Relaxed structures from a DFT study of interstitial H near the interface of pseudomorphic Al0.25Ga0.75N on GaN(0001)

They can include metastable forms and reference structures, such as a clean host or a free molecule. Learned potentials proposed many of the starting structures, and made any amorphous part.

A periodic cell (Al40Ga280HN320, charge -1), relaxed in HSE06:
641
Lattice="12.7344 11.0283 0 -12.7344 11.0283 0 0 0 25.7721" pbc="T T T"
N -0.003 1.839 0.712
N -4.778 4.596 0.711
N -1.592 4.594 0.711
N 1.588 4.588 0.704
N 4.776 4.592 0.703
N -6.369 7.354 0.668
N -3.186 7.356 0.712
N -0.006 7.354 0.659
N 3.179 7.352 0.698
N 6.369 7.35 0.654
N -11.143 10.109 0.714
N -7.962 10.11 0.714
N -4.774 10.109 0.714
N -1.593 10.108 0.712
N 1.591 10.109 0.702
N 4.772 10.111 0.698
N 7.961 10.109 0.702
N 11.137 10.108 0.713
N -9.552 12.868 0.668
N -6.368 12.87 0.713
N -3.183 12.865 0.667
N 0 12.868 0.712
N 3.178 12.87 0.659
N 6.37 12.872 0.703
N 9.548 12.866 0.667
N -4.778 15.617 0.704
N -1.59 15.622 0.711
N 1.588 15.624 0.711
N 4.776 15.624 0.71
N -3.18 18.385 0.704
N 0 18.382 0.667
N 3.183 18.384 0.713
Ga -3.186 3.669 1.338
Ga -0.002 3.675 1.35
Ga 3.184 3.674 1.341
Ga -4.781 6.437 1.338
Ga -1.589 6.436 1.337
Ga 1.58 6.433 1.323
Ga 4.779 6.435 1.326
Ga -6.368 9.187 1.339
Ga 0.003 9.185 1.34
Ga 3.182 9.19 1.338
Ga 6.366 9.184 1.325
Ga -1.595 11.949 1.339
Ga 1.598 11.946 1.34
Ga 7.96 11.946 1.34
Ga 11.134 11.949 1.339
Ga -11.139 11.952 1.339
Ga -7.965 11.953 1.34
Ga -4.772 11.952 1.34
Ga 4.769 11.956 1.322
Ga -3.184 14.698 1.337
Ga 3.182 14.699 1.336
Ga 6.366 14.704 1.349
Ga -4.776 17.461 1.323
Ga -1.588 17.465 1.337
Ga 1.586 17.465 1.338
Ga 4.779 17.465 1.338
Ga -0.003 20.214 1.339
Ga -9.552 9.192 1.352
Ga -3.183 9.192 1.352
Ga 9.545 9.19 1.353
Ga -6.371 14.708 1.354
Ga 0 14.703 1.351
N -3.188 3.671 3.294
N -0.006 3.672 3.3
N 3.185 3.68 3.295
N -4.78 6.437 3.293
N -1.597 6.433 3.292
N 1.571 6.424 3.266
N 4.776 6.435 3.269
N -9.552 9.193 3.303
N -6.368 9.191 3.295
N -3.182 9.193 3.303
N 0.006 9.188 3.295
N 3.184 9.189 3.277
N 6.365 9.187 3.269
N 9.542 9.19 3.303
N -1.591 11.946 3.295
N 1.596 11.942 3.295
N 7.956 11.942 3.295
N 11.136 11.946 3.295
N -11.142 11.951 3.296
N -7.962 11.952 3.296
N -4.775 11.951 3.296
N 4.772 11.968 3.265
N -6.372 14.71 3.304
N -3.18 14.698 3.292
N 0.002 14.701 3.302
N 3.182 14.707 3.291
N 6.367 14.709 3.299
N -4.761 17.452 3.266
N -1.586 17.461 3.292
N 1.59 17.465 3.293
N 4.776 17.465 3.294
N -0.004 20.219 3.295
Ga -0.006 1.836 3.933
Ga -4.776 4.597 3.932
Ga -1.596 4.594 3.932
Ga 1.589 4.596 3.93
Ga -0.002 7.35 3.933
Ga 3.17 7.343 3.902
Ga 6.378 7.344 3.906
Ga -6.369 7.355 3.936
Ga -3.185 7.352 3.933
Ga -11.147 10.113 3.933
Ga -7.959 10.115 3.933
Ga -4.775 10.113 3.933
Ga -1.583 10.107 3.936
Ga 4.775 10.124 3.902
Ga 11.133 10.107 3.936
Ga -9.551 12.875 3.939
Ga -6.369 12.874 3.936
Ga -3.18 12.865 3.937
Ga 0.006 12.86 3.936
Ga 3.184 12.867 3.933
Ga 6.364 12.866 3.93
Ga 9.542 12.861 3.938
Ga -4.773 15.624 3.93
Ga -1.592 15.622 3.932
Ga 1.592 15.625 3.932
Ga 4.773 15.625 3.932
Ga -3.185 18.377 3.93
Ga -0.001 18.382 3.936
Ga 3.182 18.382 3.933
Ga 4.773 4.616 3.954
Ga 1.608 10.099 3.954
Ga 7.939 10.099 3.954
N 3.109 7.308 5.817
N 6.439 7.309 5.819
N 4.775 10.194 5.816
N -0.008 1.831 5.889
N -4.775 4.602 5.888
N -1.6 4.591 5.889
N 1.578 4.578 5.885
N 4.774 4.634 5.905
N -0.022 7.348 5.887
N -6.37 7.356 5.891
N -3.191 7.355 5.888
N -11.146 10.113 5.889
N -7.96 10.114 5.89
N -4.775 10.113 5.889
N -1.583 10.105 5.891
N 1.626 10.088 5.905
N 7.923 10.089 5.905
N 11.132 10.105 5.891
N -9.551 12.875 5.893
N -6.369 12.874 5.891
N -3.178 12.859 5.891
N 0.007 12.859 5.891
N 3.175 12.885 5.887
N 6.373 12.885 5.885
N 9.541 12.86 5.893
N -4.763 15.606 5.885
N -1.587 15.62 5.889
N 1.59 15.631 5.888
N 4.774 15.63 5.888
N -3.164 18.376 5.885
N 0.005 18.383 5.89
N 3.184 18.384 5.889
Ga -3.19 3.671 6.524
Ga -0.007 3.669 6.524
Ga 3.194 3.699 6.525
Ga -4.778 6.437 6.525
Ga -1.601 6.432 6.524
Ga 1.573 6.421 6.509
Ga -9.553 9.195 6.524
Ga -6.367 9.195 6.524
Ga -3.178 9.193 6.524
Ga 0.025 9.188 6.525
Ga 9.524 9.188 6.524
Ga -1.584 11.942 6.525
Ga 1.605 11.925 6.525
Ga 7.943 11.925 6.525
Ga 11.133 11.942 6.525
Ga -11.144 11.953 6.524
Ga -7.96 11.955 6.525
Ga -4.777 11.953 6.524
Ga 4.775 11.967 6.509
Ga -6.38 14.727 6.525
Ga -3.179 14.698 6.525
Ga 0.004 14.698 6.524
Ga 3.18 14.711 6.525
Ga 6.369 14.71 6.524
Ga -4.758 17.45 6.509
Ga -1.586 17.46 6.524
Ga 1.592 17.465 6.525
Ga 4.774 17.465 6.525
Ga -0.007 20.222 6.524
Ga 4.774 6.555 6.556
Ga 3.29 9.127 6.556
Ga 6.259 9.129 6.556
H 4.772 8.272 7.204
N -3.184 3.68 8.481
N -0.002 3.676 8.485
N 3.178 3.666 8.485
N -4.777 6.434 8.482
N -1.594 6.434 8.482
N 1.592 6.434 8.475
N 4.774 6.383 8.538
N -9.551 9.19 8.483
N -6.369 9.191 8.481
N -3.188 9.19 8.483
N -0.012 9.192 8.485
N 3.139 9.215 8.541
N 6.409 9.215 8.538
N 9.56 9.192 8.487
N -11.146 11.944 8.481
N -7.96 11.945 8.483
N -4.775 11.944 8.481
N -1.594 11.948 8.483
N 4.774 11.947 8.475
N 11.142 11.948 8.483
N 1.584 11.956 8.485
N 7.964 11.956 8.485
N -6.364 14.694 8.487
N -3.184 14.704 8.483
N -0.002 14.708 8.483
N 3.182 14.707 8.482
N 6.366 14.707 8.485
N -4.777 17.462 8.475
N -1.592 17.462 8.482
N 1.592 17.462 8.482
N 4.774 17.463 8.482
N 0.002 20.218 8.481
Ga -0.001 1.838 9.117
Ga -4.776 4.596 9.117
Ga -1.593 4.598 9.116
Ga 1.595 4.6 9.113
Ga 4.773 4.573 9.133
Ga -6.369 7.353 9.114
Ga -3.184 7.351 9.117
Ga 0.004 7.354 9.111
Ga 3.193 7.357 9.116
Ga 6.355 7.359 9.113
Ga -11.145 10.109 9.116
Ga -7.959 10.111 9.117
Ga -4.778 10.109 9.116
Ga -1.595 10.109 9.116
Ga 1.57 10.122 9.134
Ga 4.775 10.098 9.116
Ga 7.976 10.122 9.133
Ga 11.146 10.109 9.116
Ga -9.555 12.864 9.114
Ga -6.365 12.862 9.116
Ga -3.185 12.867 9.114
Ga -0.002 12.869 9.116
Ga 3.184 12.862 9.111
Ga 6.364 12.86 9.113
Ga 9.55 12.871 9.114
Ga -4.779 15.628 9.113
Ga -1.595 15.626 9.116
Ga 1.592 15.624 9.117
Ga 4.773 15.623 9.116
Ga -3.19 18.381 9.113
Ga -0.002 18.381 9.114
Ga 3.182 18.38 9.117
N 0 1.835 11.076
N -4.774 4.598 11.076
N -1.595 4.598 11.076
N 1.593 4.596 11.076
N 4.772 4.582 11.096
N -3.186 7.35 11.076
N 3.18 7.348 11.085
N -6.369 7.353 11.07
N -0.002 7.353 11.071
N 6.368 7.351 11.08
N -11.145 10.109 11.075
N -7.958 10.11 11.076
N -4.78 10.109 11.075
N -1.595 10.111 11.077
N 1.575 10.119 11.096
N 4.776 10.114 11.085
N 7.968 10.119 11.096
N 11.148 10.111 11.077
N -9.553 12.862 11.072
N -6.367 12.86 11.077
N -3.186 12.866 11.071
N -0.004 12.868 11.077
N 3.182 12.868 11.071
N 6.367 12.865 11.076
N 9.552 12.87 11.072
N -4.774 15.624 11.076
N -1.596 15.626 11.076
N 1.593 15.626 11.076
N 4.772 15.626 11.076
N -3.184 18.379 11.076
N -0.001 18.381 11.071
N 3.183 18.378 11.076
Ga -3.184 3.676 11.711
Ga 0 3.677 11.699
Ga 3.18 3.67 11.716
Ga -4.778 6.435 11.711
Ga -1.59 6.435 11.71
Ga 1.589 6.435 11.711
Ga 4.776 6.431 11.707
Ga -9.552 9.19 11.7
Ga -6.369 9.188 11.712
Ga -3.186 9.19 11.701
Ga -0.006 9.188 11.717
Ga 3.179 9.193 11.695
Ga 6.369 9.19 11.707
Ga 9.554 9.191 11.705
Ga -11.142 11.947 11.712
Ga -7.962 11.948 11.712
Ga -4.774 11.947 11.712
Ga -1.595 11.949 11.711
Ga 4.772 11.948 11.711
Ga 11.14 11.949 11.711
Ga 1.59 11.953 11.716
Ga 7.962 11.953 11.716
Ga -6.366 14.701 11.705
Ga -3.186 14.703 11.71
Ga -0.003 14.706 11.7
Ga 3.182 14.702 11.71
Ga 6.366 14.704 11.699
Ga -4.78 17.463 11.711
Ga -1.593 17.464 11.71
Ga 1.588 17.463 11.711
Ga 4.776 17.463 11.712
Ga 0 20.216 11.712
N -0.002 3.676 13.65
N 6.366 14.706 13.65
N -3.185 3.643 13.675
N 3.18 3.639 13.679
N 1.558 6.45 13.676
N 4.804 6.449 13.675
N -4.807 6.451 13.674
N -1.564 6.451 13.674
N -9.552 9.19 13.65
N -6.369 9.155 13.674
N -3.186 9.19 13.651
N -0.005 9.155 13.679
N 3.181 9.191 13.651
N 6.367 9.156 13.675
N 9.553 9.19 13.655
N -11.114 11.964 13.675
N -7.99 11.964 13.675
N -4.746 11.964 13.675
N -1.623 11.965 13.675
N 1.62 11.969 13.679
N 4.744 11.968 13.676
N 7.989 11.969 13.679
N 11.111 11.965 13.675
N -6.366 14.702 13.655
N -3.184 14.669 13.674
N -0.001 14.706 13.651
N 3.182 14.671 13.674
N -4.805 17.478 13.676
N -1.562 17.479 13.674
N 1.561 17.48 13.674
N 4.804 17.48 13.674
N 0 20.184 13.675
Ga -0.001 1.84 14.288
Ga -4.778 4.595 14.288
Ga -1.591 4.595 14.288
Ga 1.588 4.595 14.289
Ga 4.776 4.594 14.286
Al -6.368 7.352 14.275
Ga -3.185 7.354 14.288
Al -0.002 7.352 14.276
Ga 3.183 7.354 14.284
Al 6.366 7.353 14.271
Ga -11.142 10.108 14.289
Ga -7.962 10.108 14.289
Ga -4.775 10.108 14.289
Ga -1.596 10.109 14.29
Ga 1.592 10.109 14.286
Ga 4.773 10.108 14.284
Ga 7.96 10.109 14.286
Ga 11.141 10.109 14.29
Al -9.552 12.865 14.277
Ga -6.368 12.867 14.29
Al -3.185 12.867 14.275
Ga -0.002 12.87 14.29
Al 3.183 12.868 14.276
Ga 6.365 12.869 14.289
Al 9.55 12.868 14.276
Ga -4.777 15.623 14.289
Ga -1.592 15.623 14.288
Ga 1.589 15.623 14.288
Ga 4.776 15.623 14.288
Ga -3.184 18.382 14.289
Al -0.001 18.381 14.275
Ga 3.182 18.383 14.289
N -0.001 1.873 16.246
N -4.807 4.578 16.246
N -1.563 4.578 16.246
N 1.56 4.577 16.247
N 4.805 4.577 16.246
N -6.369 7.353 16.171
N -3.185 7.388 16.247
N -0.002 7.352 16.172
N 3.182 7.387 16.245
N 6.367 7.352 16.169
N -11.113 10.091 16.247
N -7.991 10.091 16.247
N -4.747 10.091 16.247
N -1.625 10.092 16.247
N 1.62 10.093 16.246
N 4.744 10.093 16.245
N 7.989 10.093 16.246
N 11.113 10.092 16.247
N -9.552 12.865 16.172
N -6.368 12.9 16.248
N -3.185 12.866 16.171
N -0.002 12.903 16.247
N 3.182 12.868 16.172
N 6.366 12.903 16.247
N 9.551 12.867 16.172
N -4.806 15.605 16.247
N -1.563 15.606 16.246
N 1.56 15.607 16.246
N 4.805 15.607 16.246
N -3.184 18.415 16.247
N -0.001 18.381 16.171
N 3.183 18.416 16.247
Ga -3.185 3.669 16.848
Al -0.001 3.676 16.844
Ga 3.183 3.668 16.847
Ga -4.784 6.438 16.848
Ga -1.586 6.437 16.848
Ga 1.584 6.438 16.846
Ga 4.781 6.437 16.844
Al -9.552 9.19 16.845
Ga -6.369 9.182 16.849
Al -3.185 9.19 16.845
Ga -0.002 9.183 16.847
Al 3.182 9.191 16.841
Ga 6.366 9.182 16.844
Al 9.55 9.191 16.843
Ga -11.137 11.951 16.849
Ga -7.967 11.951 16.849
Ga -4.769 11.951 16.849
Ga -1.601 11.952 16.849
Ga 1.597 11.952 16.847
Ga 4.767 11.952 16.846
Ga 7.965 11.952 16.846
Ga 11.135 11.952 16.849
Al -6.368 14.704 16.843
Ga -3.185 14.696 16.848
Al -0.001 14.705 16.844
Ga 3.182 14.697 16.848
Al 6.366 14.705 16.844
Ga -4.784 17.466 16.846
Ga -1.586 17.466 16.848
Ga 1.583 17.466 16.848
Ga 4.781 17.466 16.849
Ga -0.001 20.21 16.849
N -0.002 3.676 18.737
N -9.552 9.191 18.738
N -3.185 9.19 18.738
N 3.182 9.191 18.734
N 9.55 9.191 18.736
N -6.368 14.704 18.736
N -0.001 14.705 18.737
N 6.366 14.706 18.737
N -3.185 3.639 18.806
N 3.182 3.638 18.805
N -4.81 6.453 18.806
N -1.561 6.452 18.806
N 1.557 6.452 18.804
N 4.807 6.452 18.803
N -6.369 9.153 18.807
N -0.002 9.153 18.805
N 6.366 9.153 18.803
N -11.111 11.966 18.806
N -7.993 11.966 18.806
N -4.744 11.966 18.806
N -1.626 11.966 18.806
N 1.623 11.967 18.804
N 4.742 11.967 18.804
N 7.991 11.967 18.805
N 11.109 11.966 18.806
N -3.184 14.666 18.806
N 3.182 14.668 18.806
N -4.808 17.48 18.804
N -1.559 17.48 18.806
N 1.558 17.481 18.806
N 4.807 17.481 18.806
N -0.001 20.181 18.806
Ga -0.001 1.846 19.41
Ga -4.783 4.592 19.41
Ga -1.587 4.591 19.409
Ga 1.584 4.591 19.408
Ga 4.781 4.591 19.407
Al -6.368 7.353 19.41
Ga -3.185 7.36 19.41
Al -0.002 7.352 19.407
Ga 3.182 7.36 19.406
Al 6.366 7.352 19.405
Ga -11.137 10.106 19.411
Ga -7.967 10.106 19.411
Ga -4.77 10.106 19.411
Ga -1.6 10.106 19.409
Ga 1.597 10.106 19.406
Ga 4.767 10.106 19.406
Ga 7.965 10.106 19.406
Ga 11.135 10.106 19.409
Al -9.552 12.866 19.408
Ga -6.368 12.874 19.409
Al -3.185 12.866 19.409
Ga -0.001 12.875 19.409
Al 3.182 12.867 19.407
Ga 6.366 12.875 19.408
Al 9.55 12.867 19.408
Ga -4.783 15.619 19.408
Ga -1.586 15.62 19.41
Ga 1.584 15.62 19.41
Ga 4.781 15.62 19.409
Ga -3.184 18.388 19.408
Al -0.001 18.381 19.409
Ga 3.182 18.389 19.411
N -6.368 7.353 21.299
N -0.002 7.352 21.296
N 6.367 7.352 21.294
N -9.552 12.865 21.297
N -3.185 12.866 21.298
N 3.182 12.868 21.295
N 9.55 12.867 21.297
N 0 18.381 21.298
N -0.001 1.875 21.367
N -4.809 4.577 21.367
N -1.561 4.576 21.367
N 1.558 4.576 21.365
N 4.807 4.575 21.364
N -3.185 7.39 21.368
N 3.182 7.389 21.363
N -11.111 10.091 21.369
N -7.993 10.091 21.369
N -4.744 10.091 21.369
N -1.626 10.091 21.366
N 1.622 10.091 21.363
N 4.742 10.091 21.363
N 7.991 10.091 21.363
N 11.11 10.091 21.366
N -6.368 12.903 21.367
N -0.002 12.904 21.366
N 6.366 12.905 21.365
N -4.808 15.604 21.365
N -1.56 15.605 21.367
N 1.558 15.606 21.367
N 4.807 15.606 21.367
N -3.184 18.418 21.365
N 3.183 18.419 21.368
Ga -3.185 3.667 21.972
Al -0.002 3.676 21.972
Ga 3.183 3.667 21.969
Ga -4.784 6.438 21.973
Ga -1.586 6.438 21.971
Ga 1.582 6.437 21.968
Ga 4.782 6.437 21.966
Al -9.552 9.191 21.974
Ga -6.368 9.182 21.974
Al -3.185 9.191 21.974
Ga -0.002 9.182 21.969
Al 3.182 9.191 21.967
Ga 6.366 9.182 21.966
Al 9.55 9.191 21.97
Ga -11.136 11.952 21.973
Ga -7.968 11.952 21.973
Ga -4.769 11.952 21.973
Ga -1.6 11.952 21.972
Ga 1.598 11.952 21.968
Ga 4.767 11.953 21.968
Ga 7.966 11.952 21.968
Ga 11.134 11.952 21.972
Al -6.368 14.704 21.97
Ga -3.184 14.695 21.971
Al -0.001 14.704 21.973
Ga 3.182 14.697 21.97
Al 6.366 14.705 21.971
Ga -4.783 17.466 21.968
Ga -1.585 17.466 21.971
Ga 1.583 17.466 21.973
Ga 4.782 17.467 21.973
Ga -0.001 20.21 21.973
N -3.185 3.636 23.927
N 3.182 3.635 23.923
N -0.003 3.675 23.863
N -4.811 6.454 23.928
N -1.561 6.453 23.926
N 1.554 6.452 23.922
N 4.809 6.452 23.92
N -9.552 9.191 23.867
N -6.368 9.152 23.93
N -3.185 9.191 23.866
N -0.002 9.151 23.923
N 3.181 9.191 23.857
N 6.367 9.151 23.92
N 9.551 9.191 23.86
N -11.11 11.967 23.929
N -7.994 11.968 23.929
N -4.742 11.968 23.929
N -1.627 11.967 23.928
N 1.624 11.968 23.922
N 4.74 11.97 23.922
N 7.993 11.968 23.922
N 11.106 11.967 23.928
N -6.368 14.703 23.861
N -3.183 14.664 23.926
N -0.001 14.704 23.865
N 3.182 14.667 23.925
N 6.366 14.707 23.863
N -4.809 17.48 23.922
N -1.557 17.481 23.926
N 1.557 17.482 23.928
N 4.809 17.483 23.928
N -0.001 20.18 23.928
Ga -0.002 1.843 24.533
Ga -4.781 4.593 24.532
Ga -1.589 4.593 24.532
Ga 1.586 4.59 24.527
Ga 4.779 4.592 24.527
Al -6.368 7.353 24.542
Ga -3.185 7.358 24.532
Al -0.003 7.353 24.536
Ga 3.182 7.357 24.523
Al 6.367 7.352 24.532
Ga -11.14 10.108 24.534
Ga -7.965 10.108 24.534
Ga -4.772 10.108 24.534
Ga -1.596 10.107 24.533
Ga 1.594 10.107 24.527
Ga 4.77 10.107 24.523
Ga 7.963 10.107 24.527
Ga 11.136 10.107 24.533
Al -9.552 12.867 24.542
Ga -6.368 12.873 24.534
Al -3.184 12.866 24.541
Ga 0 12.871 24.533
Al 3.181 12.867 24.536
Ga 6.368 12.872 24.527
Al 9.549 12.866 24.541
Ga -4.781 15.619 24.527
Ga -1.588 15.621 24.532
Ga 1.586 15.621 24.532
Ga 4.779 15.621 24.531
Ga -3.183 18.387 24.527
Al -0.001 18.381 24.541
Ga 3.182 18.387 24.533
